Relaxed point defects in CaHfB2O6 (R-3)

Each is one defect in a periodic cell, named by the atoms that it adds and removes. Nearby atoms may have rearranged, and its site needn't be the most stable one. Unless it was free, the lattice is the bulk crystal's, which may come from another functional.

F in place of one O atom (B16Ca8FHf8O47, atomic moments summing to 0.6 μB), relaxed in HSE06:
80
Lattice="-4.9243 -8.5291 0 -9.8485 0 0 -4.9243 -2.843 -10.7033" pbc="T T T"
Ca -9.878 -2.864 -10.661
Ca -14.738 -2.847 -10.684
O -11.893 -2.665 -9.363
B -17.3 -9.916 -9.276
O -16.447 -8.835 -9.261
O -14.209 -6.951 -9.295
B -9.8 -5.686 -9.25
O -6.239 -5.512 -9.26
O -8.928 -4.632 -9.327
B -12.328 -9.933 -9.226
O -13.697 -9.794 -9.236
O -8.811 -9.734 -9.244
O -11.531 -8.815 -9.225
O -9.316 -6.966 -9.245
B -14.725 -5.678 -9.247
O -11.155 -5.461 -9.223
O -13.897 -4.586 -9.236
O -6.837 -2.657 -9.232
Hf -14.796 -8.478 -8.06
Hf -9.891 -8.51 -7.991
Hf -7.347 -4.27 -8.048
Hf -12.271 -4.215 -8.025
B -9.807 -2.716 -7.208
O -15.367 -10.099 -6.864
O -12.961 -5.864 -6.905
O -8.546 -3.051 -6.859
O -10.411 -10.099 -6.775
O -13.167 -8.228 -6.797
O -8.249 -8.186 -6.753
O -15.899 -7.268 -6.809
O -11 -7.236 -6.796
B -12.371 -7.097 -6.839
B -7.414 -7.098 -6.804
O -7.939 -5.828 -6.809
O -5.735 -3.932 -6.795
O -13.401 -2.963 -6.82
B -4.92 -2.822 -6.806
F -10.986 -4.222 -6.376
Ca -14.776 -5.695 -5.353
Ca -9.803 -5.779 -5.265
Ca -12.288 -1.426 -5.327
Ca -7.426 -1.441 -5.341
B -9.844 -8.562 -3.869
B -14.771 -8.531 -3.874
O -11.206 -8.392 -3.899
O -6.286 -8.364 -3.881
O -13.944 -7.434 -3.893
O -11.755 -5.537 -3.876
O -6.862 -5.546 -3.889
B -12.31 -4.279 -3.874
B -7.394 -4.278 -3.874
O -8.757 -4.112 -3.884
O -3.831 -4.137 -3.906
O -6.569 -3.18 -3.894
O -9.32 -1.271 -3.893
O -4.374 -1.292 -3.9
O -9.02 -7.463 -3.847
O -11.516 -3.159 -3.847
Hf -12.295 -7.118 -2.668
Hf -9.86 -2.855 -2.661
Hf -4.916 -2.865 -2.679
Hf -7.378 -7.118 -2.632
O -12.851 -8.71 -1.473
O -3.279 -2.534 -1.458
B -7.384 -1.441 -1.467
O -7.933 -8.697 -1.418
O -10.651 -6.805 -1.441
O -5.729 -6.805 -1.423
O -13.39 -5.867 -1.433
O -8.472 -5.841 -1.425
B -9.84 -5.695 -1.441
B -4.905 -5.706 -1.443
O -10.394 -4.437 -1.437
O -5.447 -4.442 -1.442
O -8.209 -2.54 -1.439
O -10.944 -1.584 -1.425
O -6.02 -1.609 -1.448
B -2.461 -1.428 -1.444
Ca -7.349 -4.246 0.001
Ca -2.469 -4.247 -0.004

F in place of one O atom (B16Ca8FHf8O47, charge -1), loosely relaxed in HSE06:
80
Lattice="-4.9243 -8.5291 0 -9.8485 0 0 -4.9243 -2.843 -10.7033" pbc="T T T"
Ca -12.273 -7.055 -10.659
Ca -7.371 -7.053 -10.669
Ca -14.658 -2.878 -10.624
Ca -9.919 -2.89 -10.594
O -11.993 -2.647 -9.476
O -8.846 -4.681 -9.422
B -17.33 -9.892 -9.309
O -13.69 -9.796 -9.266
O -16.45 -8.83 -9.266
O -14.196 -6.972 -9.287
B -9.767 -5.685 -9.28
O -13.834 -4.602 -9.261
B -12.322 -9.927 -9.238
O -8.836 -9.675 -9.246
O -11.536 -8.8 -9.217
O -9.314 -6.976 -9.24
B -14.669 -5.674 -9.23
O -6.194 -5.504 -9.234
O -11.112 -5.431 -9.249
O -6.817 -2.644 -9.234
Hf -7.356 -4.263 -8.058
Hf -14.79 -8.511 -8.046
Hf -9.904 -8.492 -7.971
Hf -12.117 -4.141 -7.965
B -9.988 -2.851 -7.347
O -8.666 -3.127 -6.966
O -15.349 -10.115 -6.897
B -12.379 -7.081 -6.851
O -12.984 -5.872 -6.945
O -13.418 -2.912 -6.865
O -10.449 -10.083 -6.77
O -13.151 -8.236 -6.793
O -15.893 -7.291 -6.791
O -11 -7.197 -6.801
B -7.406 -7.11 -6.795
O -7.924 -5.837 -6.812
O -5.749 -3.909 -6.788
B -4.932 -2.798 -6.821
O -8.252 -8.19 -6.736
F -11.265 -4.285 -6.078
Ca -14.757 -5.685 -5.396
Ca -12.242 -1.458 -5.354
Ca -7.507 -1.493 -5.395
Ca -9.798 -5.742 -5.279
B -9.844 -8.56 -3.882
B -14.77 -8.52 -3.865
O -11.209 -8.402 -3.912
O -6.286 -8.359 -3.879
O -13.942 -7.424 -3.889
O -6.868 -5.543 -3.888
B -12.296 -4.274 -3.856
B -7.39 -4.272 -3.872
O -8.753 -4.087 -3.885
O -3.819 -4.142 -3.926
O -6.559 -3.178 -3.905
O -9.327 -1.266 -3.882
O -4.359 -1.286 -3.911
O -9.03 -7.45 -3.847
O -11.732 -5.527 -3.807
O -11.526 -3.138 -3.773
Hf -12.279 -7.126 -2.662
Hf -4.898 -2.862 -2.691
Hf -7.381 -7.123 -2.623
Hf -9.858 -2.847 -2.63
O -12.846 -8.729 -1.499
O -5.436 -4.442 -1.451
O -3.264 -2.537 -1.472
O -6.004 -1.611 -1.46
B -7.368 -1.452 -1.479
O -7.938 -8.698 -1.417
O -10.64 -6.81 -1.424
O -5.724 -6.809 -1.42
O -13.382 -5.875 -1.419
O -8.463 -5.832 -1.423
B -9.832 -5.696 -1.424
B -4.897 -5.71 -1.439
O -10.383 -4.435 -1.412
O -8.184 -2.555 -1.443
O -10.936 -1.576 -1.396
B -2.457 -1.423 -1.436

Sb in place of one Hf atom (B16Ca8Hf7O48Sb, charge +1), loosely relaxed in r2SCAN:
80
Lattice="-4.9243 -8.5291 0 -9.8485 0 0 -4.9243 -2.843 -10.7033" pbc="T T T"
Ca -14.776 -11.353 -10.677
Ca -17.212 -7.112 -10.677
Ca -12.326 -7.124 -10.676
Ca -4.925 -2.844 -10.695
O -13.676 -9.79 -9.262
O -8.756 -9.795 -9.263
O -16.412 -8.848 -9.261
O -11.49 -8.845 -9.255
O -14.228 -6.951 -9.261
O -9.305 -6.955 -9.278
B -9.848 -5.687 -9.266
O -11.217 -5.522 -9.279
O -6.291 -5.529 -9.254
O -13.951 -4.579 -9.263
O -9.02 -4.583 -9.278
O -11.762 -2.686 -9.255
O -6.836 -2.687 -9.262
B -17.236 -9.953 -9.249
B -12.307 -9.952 -9.249
B -14.772 -5.684 -9.248
Hf -14.771 -8.53 -8.031
Hf -9.849 -8.527 -8.034
Hf -12.308 -4.268 -8.033
Hf -7.387 -4.266 -8.034
O -15.316 -10.109 -6.801
O -10.389 -10.104 -6.783
O -13.132 -8.212 -6.8
O -8.206 -8.215 -6.808
O -15.867 -7.27 -6.801
O -10.94 -7.265 -6.797
B -12.307 -7.107 -6.812
B -7.388 -7.108 -6.814
O -12.858 -5.844 -6.806
O -7.934 -5.843 -6.8
O -10.668 -3.952 -6.798
O -5.75 -3.947 -6.783
O -13.402 -3.008 -6.782
O -8.479 -3.002 -6.807
B -9.847 -2.846 -6.813
B -4.923 -2.844 -6.796
Ca -17.213 -9.932 -5.382
Ca -12.338 -9.944 -5.385
Ca -14.766 -5.713 -5.384
Ca -9.848 -5.688 -5.374
B -9.861 -8.563 -3.857
B -14.771 -8.529 -3.89
O -11.217 -8.411 -3.881
O -6.289 -8.37 -3.895
O -9.019 -7.483 -3.913
O -13.95 -7.424 -3.894
O -11.816 -5.508 -3.914
O -6.808 -5.512 -3.883
B -7.35 -4.259 -3.86
B -12.331 -4.238 -3.857
O -8.706 -4.068 -3.917
O -11.522 -3.139 -3.881
O -9.302 -1.265 -3.894
O -3.884 -4.087 -3.835
O -6.517 -3.122 -3.837
O -4.365 -1.323 -3.836
Hf -12.315 -7.11 -2.677
Hf -7.381 -7.113 -2.676
Hf -9.847 -2.838 -2.677
Sb -4.923 -2.842 -2.672
O -7.965 -8.705 -1.475
O -10.669 -6.791 -1.465
O -13.402 -5.805 -1.477
O -8.48 -5.847 -1.465
B -9.847 -5.687 -1.468
B -4.91 -5.652 -1.5
O -10.392 -4.423 -1.465
O -5.483 -4.363 -1.525
O -3.329 -2.566 -1.522
O -8.173 -2.55 -1.478
O -5.963 -1.601 -1.525
B -7.364 -1.451 -1.5
B -2.497 -1.428 -1.499
O -12.802 -8.709 -1.443
O -5.751 -6.733 -1.445
O -10.989 -1.62 -1.441

Sb in place of one Hf atom (B16Ca8Hf7O48Sb, charge -1), loosely relaxed in r2SCAN:
80
Lattice="-4.9243 -8.5291 0 -9.8485 0 0 -4.9243 -2.843 -10.7033" pbc="T T T"
Ca -17.222 -7.18 -10.671
B -17.21 -9.967 -9.252
B -12.287 -9.962 -9.266
O -13.654 -9.808 -9.255
O -8.724 -9.768 -9.286
O -11.471 -8.854 -9.285
O -13.946 -4.592 -9.252
O -11.759 -2.709 -9.271
O -6.827 -2.704 -9.276
O -16.373 -8.878 -9.233
O -14.22 -6.958 -9.241
O -9.275 -6.931 -9.222
B -14.77 -5.695 -9.233
B -9.851 -5.681 -9.207
O -11.223 -5.56 -9.227
O -6.286 -5.545 -9.221
O -9.074 -4.549 -9.142
Hf -14.737 -8.553 -8.025
Hf -9.843 -8.527 -8.042
Hf -12.302 -4.272 -8.02
Hf -7.38 -4.269 -8.019
O -10.434 -10.123 -6.881
O -13.402 -2.959 -6.871
O -15.29 -10.119 -6.806
O -13.1 -8.222 -6.799
O -8.201 -8.23 -6.817
O -15.858 -7.307 -6.818
O -10.921 -7.261 -6.795
B -12.29 -7.107 -6.802
B -7.374 -7.134 -6.816
O -12.854 -5.852 -6.802
O -7.894 -5.859 -6.783
O -5.722 -3.959 -6.812
O -10.678 -3.943 -6.761
O -8.465 -3.025 -6.759
B -9.831 -2.856 -6.785
B -4.923 -2.839 -6.845
Ca -4.978 -5.731 -5.368
Ca -12.276 -1.457 -5.361
Ca -12.266 -9.934 -5.326
Ca -9.807 -5.669 -5.344
O -3.787 -4.245 -4.157
O -4.377 -1.167 -4.206
B -9.846 -8.478 -3.993
O -6.287 -8.341 -3.952
B -12.296 -4.306 -3.965
B -14.769 -8.527 -3.922
O -11.221 -8.34 -3.897
O -13.932 -7.433 -3.93
O -9.043 -7.35 -3.892
O -11.658 -5.536 -3.887
O -6.839 -5.503 -3.877
B -7.402 -4.245 -3.874
O -8.777 -4.107 -3.872
O -6.616 -3.123 -3.915
O -9.32 -1.272 -3.938
O -11.535 -3.151 -3.844
Hf -12.311 -7.083 -2.684
Hf -7.386 -7.117 -2.682
Hf -9.872 -2.822 -2.657
Sb -4.876 -2.837 -2.67
O -12.897 -8.658 -1.474
O -7.931 -8.691 -1.481
O -5.726 -6.844 -1.469
O -13.43 -5.795 -1.498
B -4.959 -5.692 -1.453
O -8.214 -2.506 -1.454
O -10.873 -1.494 -1.451
O -10.692 -6.77 -1.401
O -8.479 -5.867 -1.423
B -9.844 -5.683 -1.429
O -5.579 -4.478 -1.371
O -10.365 -4.406 -1.406
B -7.402 -1.39 -1.436
O -6.048 -1.518 -1.346
B -2.406 -1.405 -1.319
O -3.148 -2.49 -1.037
Ca -14.735 -8.516 -0.003
Ca -7.416 -4.233 -0.009
Ca -4.876 -0.031 -0.012

Sb in place of one Hf atom (B16Ca8Hf7O48Sb, atomic moments summing to 0.9 μB), loosely relaxed in r2SCAN:
80
Lattice="-4.9243 -8.5291 0 -9.8485 0 0 -4.9243 -2.843 -10.7033" pbc="T T T"
Ca -14.747 -11.354 -10.691
Ca -17.219 -7.135 -10.691
Ca -12.329 -7.098 -10.692
Ca -14.763 -2.843 -10.698
O -13.664 -9.786 -9.251
O -8.745 -9.788 -9.265
O -16.401 -8.853 -9.251
O -11.478 -8.841 -9.261
O -6.29 -5.527 -9.259
O -13.945 -4.583 -9.261
O -11.757 -2.69 -9.26
O -6.832 -2.685 -9.263
B -17.226 -9.955 -9.249
B -12.297 -9.947 -9.25
O -14.226 -6.949 -9.25
O -9.282 -6.944 -9.241
B -14.771 -5.684 -9.248
B -9.841 -5.685 -9.237
O -11.211 -5.54 -9.24
O -9.031 -4.571 -9.238
Hf -14.765 -8.529 -8.029
Hf -9.84 -8.529 -8.027
Hf -12.305 -4.263 -8.026
Hf -7.377 -4.264 -8.027
O -15.302 -10.109 -6.8
O -10.401 -10.111 -6.811
O -13.125 -8.206 -6.8
O -8.203 -8.215 -6.793
O -15.863 -7.274 -6.799
O -10.935 -7.264 -6.788
B -12.303 -7.101 -6.801
B -7.382 -7.111 -6.803
O -12.852 -5.839 -6.791
O -7.922 -5.844 -6.789
O -5.727 -3.956 -6.812
O -10.662 -3.947 -6.788
O -13.395 -2.986 -6.811
O -8.468 -3.006 -6.791
B -9.835 -2.846 -6.802
B -4.917 -2.842 -6.815
Ca -12.308 -9.929 -5.358
Ca -4.94 -5.7 -5.362
Ca -12.278 -1.43 -5.363
Ca -9.837 -5.685 -5.348
B -14.765 -8.528 -3.904
B -9.834 -8.527 -3.894
O -11.202 -8.396 -3.876
O -6.283 -8.353 -3.916
O -13.931 -7.432 -3.917
O -9.028 -7.408 -3.895
O -11.735 -5.528 -3.897
O -6.818 -5.511 -3.876
B -12.303 -4.272 -3.894
B -7.384 -4.258 -3.893
O -3.832 -4.159 -3.948
O -8.756 -4.118 -3.896
O -11.507 -3.151 -3.874
O -6.594 -3.125 -3.945
O -9.31 -1.27 -3.915
O -4.318 -1.247 -3.947
Hf -12.301 -7.106 -2.672
Hf -7.381 -7.105 -2.671
Hf -9.84 -2.844 -2.67
Sb -4.918 -2.844 -2.674
O -12.868 -8.684 -1.453
O -7.941 -8.703 -1.473
O -5.727 -6.808 -1.454
O -13.404 -5.818 -1.474
B -4.923 -5.688 -1.456
O -8.175 -2.532 -1.473
O -10.926 -1.564 -1.451
B -7.377 -1.413 -1.456
B -2.449 -1.426 -1.453
O -10.675 -6.781 -1.432
O -8.474 -5.859 -1.431
B -9.84 -5.685 -1.443
O -10.372 -4.414 -1.431
O -5.515 -4.439 -1.403
O -3.237 -2.561 -1.4
O -6 -1.528 -1.403

Sb in place of one Hf atom (B16Ca8Hf7O48Sb, charge +1), loosely relaxed in HSE06:
80
Lattice="-4.9243 -8.5291 0 -9.8485 0 0 -4.9243 -2.843 -10.7033" pbc="T T T"
Ca -14.775 -11.345 -10.672
Ca -17.208 -7.12 -10.672
Ca -12.332 -7.122 -10.672
Ca -4.924 -2.845 -10.685
O -13.674 -9.788 -9.26
O -8.752 -9.792 -9.26
O -16.412 -8.851 -9.258
O -11.491 -8.848 -9.253
O -14.235 -6.95 -9.259
O -9.313 -6.953 -9.273
B -9.848 -5.686 -9.258
O -11.213 -5.517 -9.273
O -6.288 -5.527 -9.252
O -13.953 -4.582 -9.26
O -9.019 -4.587 -9.274
O -11.768 -2.684 -9.251
O -6.842 -2.684 -9.26
B -17.237 -9.952 -9.242
B -12.309 -9.951 -9.244
B -14.773 -5.684 -9.243
Hf -14.771 -8.53 -8.03
Hf -9.847 -8.527 -8.032
Hf -12.308 -4.267 -8.032
Hf -7.388 -4.266 -8.033
O -15.309 -10.11 -6.802
O -10.382 -10.106 -6.789
O -13.131 -8.209 -6.803
O -8.205 -8.212 -6.808
O -15.87 -7.272 -6.802
O -10.943 -7.267 -6.801
B -12.307 -7.108 -6.819
B -7.386 -7.109 -6.818
O -12.852 -5.847 -6.81
O -7.928 -5.846 -6.8
O -10.667 -3.949 -6.8
O -5.752 -3.943 -6.788
O -13.407 -3.014 -6.788
O -8.482 -3.003 -6.808
B -9.846 -2.847 -6.818
B -4.923 -2.845 -6.804
Ca -17.21 -9.935 -5.39
Ca -12.336 -9.937 -5.389
Ca -14.768 -5.717 -5.39
Ca -9.847 -5.686 -5.378
B -14.774 -8.528 -3.883
O -11.217 -8.409 -3.881
O -6.289 -8.367 -3.891
O -9.02 -7.495 -3.911
O -13.952 -7.428 -3.891
O -11.83 -5.502 -3.912
O -6.81 -5.511 -3.881
O -8.695 -4.06 -3.912
O -11.522 -3.142 -3.881
O -9.309 -1.262 -3.891
B -9.865 -8.569 -3.849
B -7.344 -4.258 -3.849
B -12.337 -4.232 -3.849
O -3.886 -4.075 -3.833
O -6.507 -3.128 -3.834
O -4.378 -1.33 -3.832
Hf -12.309 -7.108 -2.679
Hf -7.386 -7.109 -2.679
Hf -9.848 -2.843 -2.678
Sb -4.922 -2.844 -2.676
O -7.96 -8.705 -1.478
O -10.668 -6.789 -1.467
O -13.401 -5.809 -1.478
O -8.482 -5.849 -1.467
B -9.846 -5.688 -1.475
B -4.905 -5.649 -1.51
O -10.386 -4.425 -1.468
O -5.468 -4.36 -1.526
O -3.338 -2.561 -1.525
O -8.174 -2.545 -1.478
O -5.961 -1.611 -1.526
B -7.359 -1.455 -1.51
B -2.503 -1.429 -1.509
O -12.789 -8.714 -1.447
O -5.751 -6.722 -1.448
O -11 -1.627 -1.447

Sb in place of one Hf atom (B16Ca8Hf7O48Sb, atomic moments summing to 0.9 μB), loosely relaxed in HSE06:
80
Lattice="-4.9243 -8.5291 0 -9.8485 0 0 -4.9243 -2.843 -10.7033" pbc="T T T"
Ca -14.755 -11.356 -10.691
Ca -17.222 -7.127 -10.689
Ca -12.322 -7.103 -10.692
Ca -14.763 -2.842 -10.694
O -8.743 -9.783 -9.255
O -11.479 -8.847 -9.252
O -6.284 -5.522 -9.252
O -13.941 -4.586 -9.255
O -11.765 -2.688 -9.25
O -6.842 -2.685 -9.255
B -17.228 -9.954 -9.237
B -12.3 -9.947 -9.238
O -13.664 -9.785 -9.246
O -16.404 -8.854 -9.245
O -14.23 -6.947 -9.246
O -9.29 -6.943 -9.239
B -14.769 -5.683 -9.238
B -9.842 -5.684 -9.23
O -11.208 -5.535 -9.239
O -9.03 -4.575 -9.239
Hf -14.764 -8.529 -8.027
Hf -9.84 -8.53 -8.027
Hf -12.304 -4.263 -8.027
Hf -7.377 -4.264 -8.026
O -15.298 -10.11 -6.804
O -10.392 -10.112 -6.813
O -13.124 -8.205 -6.806
O -8.202 -8.211 -6.8
O -15.864 -7.275 -6.804
O -10.938 -7.271 -6.797
B -12.301 -7.104 -6.814
B -7.38 -7.111 -6.814
O -12.843 -5.841 -6.8
O -7.913 -5.844 -6.796
O -5.727 -3.951 -6.811
O -10.665 -3.943 -6.795
O -13.398 -2.992 -6.812
O -8.473 -3.008 -6.798
B -9.837 -2.847 -6.813
B -4.915 -2.842 -6.821
Ca -12.307 -9.933 -5.361
Ca -14.778 -5.699 -5.36
Ca -9.838 -5.685 -5.358
Ca -12.286 -1.424 -5.361
B -14.765 -8.527 -3.897
B -9.834 -8.525 -3.887
O -11.198 -8.387 -3.879
O -6.279 -8.35 -3.913
O -13.93 -7.435 -3.913
O -9.026 -7.412 -3.897
O -11.745 -5.529 -3.898
O -6.828 -5.511 -3.88
B -12.304 -4.272 -3.887
B -7.386 -4.258 -3.887
O -3.829 -4.154 -3.942
O -8.753 -4.11 -3.898
O -11.504 -3.158 -3.878
O -6.594 -3.13 -3.941
O -9.316 -1.268 -3.913
O -4.327 -1.246 -3.942
Hf -12.301 -7.107 -2.673
Hf -7.38 -7.106 -2.673
Hf -9.841 -2.844 -2.672
Sb -4.915 -2.842 -2.673
O -12.859 -8.685 -1.452
O -7.932 -8.704 -1.468
O -5.732 -6.802 -1.452
O -13.408 -5.827 -1.471
B -9.84 -5.686 -1.451
B -4.924 -5.689 -1.462
O -8.179 -2.525 -1.47
B -7.376 -1.413 -1.461
B -2.447 -1.427 -1.459
O -10.675 -6.778 -1.436
O -8.478 -5.864 -1.435
O -10.366 -4.416 -1.434
O -5.507 -4.44 -1.408
O -3.238 -2.555 -1.403
O -10.928 -1.573 -1.45
O -6.002 -1.532 -1.407

Sb in place of one Hf atom (B16Ca8Hf7O48Sb, charge -1), loosely relaxed in HSE06:
80
Lattice="-4.9243 -8.5291 0 -9.8485 0 0 -4.9243 -2.843 -10.7033" pbc="T T T"
Ca -17.217 -7.161 -10.666
B -12.29 -9.965 -9.256
O -13.654 -9.808 -9.25
O -8.723 -9.766 -9.283
O -11.471 -8.862 -9.278
O -11.765 -2.704 -9.264
O -6.834 -2.705 -9.268
B -17.211 -9.963 -9.245
O -16.374 -8.877 -9.232
O -14.221 -6.957 -9.236
O -9.288 -6.932 -9.223
B -14.766 -5.694 -9.22
B -9.854 -5.681 -9.202
O -11.222 -5.551 -9.232
O -6.278 -5.54 -9.205
O -13.943 -4.594 -9.246
O -9.071 -4.556 -9.141
Hf -14.74 -8.548 -8.027
Hf -9.841 -8.534 -8.038
Hf -12.308 -4.266 -8.021
Hf -7.373 -4.27 -8.01
O -10.429 -10.125 -6.879
O -13.406 -2.966 -6.87
O -15.286 -10.118 -6.81
O -13.101 -8.22 -6.804
O -8.201 -8.222 -6.828
O -15.859 -7.309 -6.821
O -10.922 -7.266 -6.805
B -12.288 -7.11 -6.815
B -7.371 -7.131 -6.824
O -12.843 -5.855 -6.814
O -7.892 -5.859 -6.787
O -5.726 -3.955 -6.804
O -10.677 -3.939 -6.768
O -8.47 -3.027 -6.764
B -9.832 -2.854 -6.793
B -4.924 -2.84 -6.849
Ca -4.966 -5.727 -5.373
Ca -12.297 -1.451 -5.359
Ca -12.26 -9.937 -5.32
Ca -9.806 -5.669 -5.338
O -3.786 -4.252 -4.154
O -4.386 -1.162 -4.208
B -9.848 -8.475 -3.994
B -12.299 -4.309 -3.962
B -14.77 -8.529 -3.913
O -11.22 -8.331 -3.901
O -6.284 -8.341 -3.944
O -13.932 -7.439 -3.921
O -9.042 -7.353 -3.895
O -11.662 -5.536 -3.888
O -6.841 -5.503 -3.88
B -7.4 -4.248 -3.863
O -8.768 -4.099 -3.877
O -6.61 -3.126 -3.892
O -9.325 -1.272 -3.931
O -11.535 -3.157 -3.848
Hf -12.303 -7.083 -2.683
Hf -7.393 -7.112 -2.688
Hf -9.872 -2.83 -2.66
Sb -4.89 -2.838 -2.677
O -12.888 -8.663 -1.47
O -7.919 -8.685 -1.475
O -5.729 -6.833 -1.468
O -13.432 -5.797 -1.494
B -4.957 -5.691 -1.462
O -8.219 -2.506 -1.452
O -10.871 -1.497 -1.453
O -10.69 -6.771 -1.407
O -8.484 -5.87 -1.43
B -9.845 -5.686 -1.437
O -5.572 -4.474 -1.388
O -10.363 -4.411 -1.415
O -6.052 -1.532 -1.363
B -7.406 -1.396 -1.444
B -2.402 -1.403 -1.317
O -3.142 -2.478 -1.023
Ca -14.734 -8.516 -0.005
Ca -7.417 -4.242 -0.013
Ca -4.883 -0.038 -0.021

V in place of one Hf atom (B16Ca8Hf7O48V, charge +1), relaxed in r2SCAN:
80
Lattice="-4.9243 -8.5291 0 -9.8485 0 0 -4.9243 -2.843 -10.7033" pbc="T T T"
Ca -12.294 -7.13 -10.692
Ca -7.374 -7.081 -10.69
Ca -9.875 -2.847 -10.69
Ca -4.923 -2.843 -10.697
O -13.686 -9.803 -9.267
O -8.759 -9.799 -9.259
O -16.419 -8.833 -9.266
O -14.213 -6.952 -9.265
O -9.325 -6.963 -9.299
B -9.848 -5.687 -9.284
O -11.214 -5.502 -9.3
O -13.954 -4.573 -9.258
O -9.004 -4.596 -9.299
O -6.831 -2.688 -9.259
B -12.316 -9.957 -9.247
B -17.237 -9.943 -9.246
O -11.5 -8.846 -9.244
B -14.764 -5.688 -9.246
O -6.285 -5.536 -9.244
O -11.759 -2.676 -9.244
Hf -14.773 -8.53 -8.03
Hf -9.846 -8.531 -8.032
Hf -12.31 -4.263 -8.032
Hf -7.386 -4.265 -8.031
O -15.332 -10.108 -6.796
O -10.37 -10.097 -6.762
O -13.125 -8.226 -6.796
O -8.196 -8.213 -6.818
O -15.858 -7.255 -6.796
O -10.936 -7.261 -6.802
B -12.307 -7.116 -6.815
B -7.379 -7.103 -6.815
O -12.859 -5.853 -6.818
O -7.94 -5.843 -6.803
O -10.666 -3.958 -6.803
O -5.767 -3.935 -6.761
O -13.406 -3.03 -6.76
O -8.487 -2.994 -6.818
B -9.856 -2.843 -6.815
B -4.923 -2.844 -6.777
Ca -7.401 -9.928 -5.371
Ca -14.745 -5.686 -5.367
Ca -9.846 -5.687 -5.365
Ca -7.399 -1.448 -5.371
B -14.773 -8.53 -3.881
O -11.226 -8.401 -3.895
O -6.293 -8.386 -3.879
O -9.011 -7.527 -3.915
O -13.963 -7.417 -3.877
O -11.86 -5.494 -3.915
O -6.811 -5.525 -3.898
O -8.675 -4.043 -3.916
O -11.507 -3.137 -3.898
O -9.289 -1.259 -3.878
B -9.874 -8.592 -3.843
B -7.322 -4.258 -3.844
B -12.349 -4.212 -3.844
O -3.889 -4.003 -3.777
O -6.447 -3.159 -3.777
O -4.438 -1.372 -3.775
Hf -12.311 -7.109 -2.679
Hf -7.383 -7.11 -2.68
Hf -9.847 -2.843 -2.68
V -4.925 -2.846 -2.68
O -5.408 -4.318 -1.582
O -3.4 -2.529 -1.583
O -5.955 -1.684 -1.582
O -7.961 -8.692 -1.462
O -10.655 -6.8 -1.482
O -13.391 -5.815 -1.461
O -8.478 -5.832 -1.48
B -9.847 -5.687 -1.478
B -4.895 -5.627 -1.515
O -10.406 -4.429 -1.48
O -8.187 -2.55 -1.46
B -7.344 -1.475 -1.514
B -2.526 -1.43 -1.514
O -12.755 -8.722 -1.442
O -5.759 -6.69 -1.443
O -11.02 -1.645 -1.443

V in place of one Hf atom (B16Ca8Hf7O48V, charge -1, atomic moments summing to 1.9 μB), loosely relaxed in r2SCAN:
80
Lattice="-4.9243 -8.5291 0 -9.8485 0 0 -4.9243 -2.843 -10.7033" pbc="T T T"
B -12.316 -9.951 -9.253
B -17.232 -9.945 -9.253
O -13.685 -9.804 -9.261
O -8.755 -9.797 -9.26
O -16.421 -8.833 -9.26
O -11.497 -8.841 -9.256
O -14.211 -6.951 -9.26
O -9.304 -6.953 -9.256
B -14.769 -5.692 -9.253
B -9.848 -5.687 -9.252
O -11.215 -5.525 -9.255
O -6.29 -5.537 -9.256
O -13.955 -4.578 -9.258
O -9.024 -4.584 -9.255
O -11.757 -2.68 -9.256
O -6.833 -2.684 -9.258
Hf -14.771 -8.531 -8.028
Hf -9.849 -8.529 -8.029
Hf -12.308 -4.266 -8.03
Hf -7.387 -4.264 -8.03
O -15.334 -10.109 -6.801
O -10.391 -10.108 -6.805
O -13.123 -8.226 -6.802
O -8.198 -8.218 -6.806
O -15.858 -7.254 -6.802
O -10.94 -7.261 -6.802
B -12.312 -7.114 -6.808
B -7.378 -7.109 -6.808
O -12.864 -5.849 -6.805
O -7.936 -5.846 -6.804
O -10.665 -3.953 -6.803
O -5.746 -3.947 -6.807
O -13.405 -3.005 -6.806
O -8.481 -2.994 -6.805
B -9.851 -2.838 -6.808
B -4.923 -2.844 -6.809
Ca -9.846 -5.687 -5.324
Ca -4.917 -5.643 -5.303
Ca -7.351 -1.448 -5.303
Ca -2.503 -1.44 -5.302
B -9.846 -8.567 -3.872
B -14.772 -8.529 -3.91
O -11.216 -8.371 -3.898
O -6.291 -8.371 -3.915
O -13.952 -7.424 -3.915
O -9.03 -7.438 -3.899
O -11.769 -5.523 -3.9
O -6.843 -5.531 -3.9
B -12.34 -4.252 -3.875
B -7.359 -4.245 -3.876
O -8.745 -4.104 -3.901
O -3.845 -4.105 -3.888
O -11.486 -3.162 -3.899
O -6.556 -3.146 -3.885
O -9.3 -1.264 -3.915
O -4.369 -1.283 -3.88
Hf -12.311 -7.111 -2.682
Hf -7.385 -7.112 -2.681
Hf -9.847 -2.839 -2.68
V -4.921 -2.844 -2.682
O -12.848 -8.694 -1.457
O -7.928 -8.685 -1.458
O -5.741 -6.778 -1.459
O -13.402 -5.844 -1.46
B -4.925 -5.65 -1.487
O -5.476 -4.404 -1.481
O -8.209 -2.526 -1.459
O -3.291 -2.544 -1.475
O -10.952 -1.584 -1.456
O -6.001 -1.585 -1.472
B -7.354 -1.437 -1.483
B -2.489 -1.443 -1.482
O -10.668 -6.792 -1.444
O -8.48 -5.845 -1.443
B -9.847 -5.687 -1.449
O -10.393 -4.423 -1.444
Ca -7.341 -4.245 -0.054
Ca -2.498 -4.235 -0.054
Ca -4.928 -0.049 -0.054
Ca -14.774 -8.532 -0.039
